Relaxed surfaces of ScTiO3 (Cc)

Miller indices refer to the conventional cell with roughly a = 9.2 Å, b = 5.3 Å, c = 5.6 Å, beta = 123.3°. A slab's termination, or an adsorbate's site, needn't be the most stable one. Unless it was free, the lattice is the bulk crystal's, which may come from another functional.

A (001) slab (36 O, 12 Sc and 12 Ti atoms), relaxed in r2SCAN with the first 20 atoms held:
60
Lattice="5.2261 0 0 0 9.1338 0 0 0 28.2534" pbc="T T F"
Ti 1.298 2.919 12.084
Ti 3.911 7.486 12.084
O 2.035 1.3 13.025
O 4.799 3.099 12.998
O 2.357 4.356 13.039
O 4.648 5.867 13.025
O 2.186 7.666 12.998
O 4.97 8.922 13.039
Sc 3.922 1.407 13.852
Sc 1.309 5.974 13.852
Ti 3.928 4.413 14.402
Ti 1.315 8.98 14.402
O 3.04 0.025 15.315
O 3.191 2.793 15.342
O 0.427 4.592 15.315
O 0.578 7.36 15.342
O 0.256 1.282 15.356
O 2.869 5.849 15.356
Sc 1.304 2.9 16.169
Sc 3.917 7.467 16.169
Ti 3.949 4.518 7.865
Ti 1.336 9.085 7.865
O 4.802 0.036 8.319
O 2.189 4.603 8.319
O 2.305 1.419 8.405
O 4.705 2.938 8.365
O 4.918 5.986 8.405
O 2.092 7.505 8.365
Sc 1.311 3.019 9.275
Sc 3.924 7.585 9.275
Ti 3.942 1.427 9.638
Ti 1.329 5.994 9.638
O 0.392 1.597 10.666
O 2.871 2.863 10.722
O 0.586 4.393 10.718
O 3.005 6.164 10.666
O 0.258 7.43 10.722
O 3.199 8.96 10.718
Sc 3.922 4.484 11.524
Sc 1.309 9.051 11.524
Ti 3.921 1.341 16.749
Ti 1.308 5.908 16.749
O 2.183 1.5 17.646
O 4.796 6.067 17.646
O 4.981 2.813 17.67
O 2.079 4.266 17.685
O 2.368 7.38 17.67
O 4.692 8.833 17.685
Sc 3.947 4.379 18.639
Sc 1.334 8.946 18.639
Ti 1.331 2.869 19.02
Ti 3.944 7.436 19.02
O 0.601 1.352 19.913
O 3.018 2.963 19.914
O 0.41 4.269 19.93
O 3.214 5.919 19.913
O 0.405 7.53 19.914
O 3.023 8.836 19.93
Sc 3.952 1.339 20.469
Sc 1.339 5.905 20.469

A (001) slab (36 O, 12 Sc and 12 Ti atoms), relaxed in r2SCAN with the first 20 atoms held:
60
Lattice="5.2261 0 0 0 9.1338 0 0 0 28.2534" pbc="T T F"
Ti 1.298 2.919 12.084
Ti 3.911 7.486 12.084
O 2.035 1.3 13.025
O 4.799 3.099 12.998
O 2.357 4.356 13.039
O 4.648 5.867 13.025
O 2.186 7.666 12.998
O 4.97 8.922 13.039
Sc 3.922 1.407 13.852
Sc 1.309 5.974 13.852
Ti 3.928 4.413 14.402
Ti 1.315 8.98 14.402
O 3.04 0.025 15.315
O 3.191 2.793 15.342
O 0.427 4.592 15.315
O 0.578 7.36 15.342
O 0.256 1.282 15.356
O 2.869 5.849 15.356
Sc 1.304 2.9 16.169
Sc 3.917 7.467 16.169
Ti 3.942 4.53 7.859
Ti 1.329 9.097 7.859
O 4.794 0.046 8.312
O 2.181 4.613 8.312
O 2.297 1.431 8.398
O 4.695 2.95 8.362
O 4.91 5.999 8.398
O 2.083 7.517 8.361
Sc 1.301 3.03 9.267
Sc 3.914 7.597 9.267
Ti 3.933 1.435 9.634
Ti 1.32 6.002 9.634
O 0.387 1.605 10.659
O 2.86 2.872 10.719
O 0.581 4.403 10.712
O 3.001 6.172 10.659
O 0.247 7.439 10.719
O 3.194 8.97 10.712
Sc 3.92 4.495 11.518
Sc 1.307 9.062 11.518
Ti 3.913 1.344 16.614
Ti 1.3 5.911 16.615
O 2.242 1.536 17.799
O 4.914 2.763 17.787
O 1.985 4.353 17.793
O 4.854 6.103 17.799
O 2.3 7.33 17.787
O 4.598 8.92 17.793
Sc 3.911 4.411 18.679
Sc 1.298 8.978 18.679
Ti 1.298 2.899 19.159
Ti 3.91 7.466 19.159
Sc 3.906 1.37 19.403
Sc 1.292 5.937 19.403
O 0.584 1.363 19.921
O 2.978 3.026 19.935
O 0.348 4.277 19.937
O 3.198 5.931 19.921
O 0.365 7.593 19.935
O 2.961 8.844 19.937
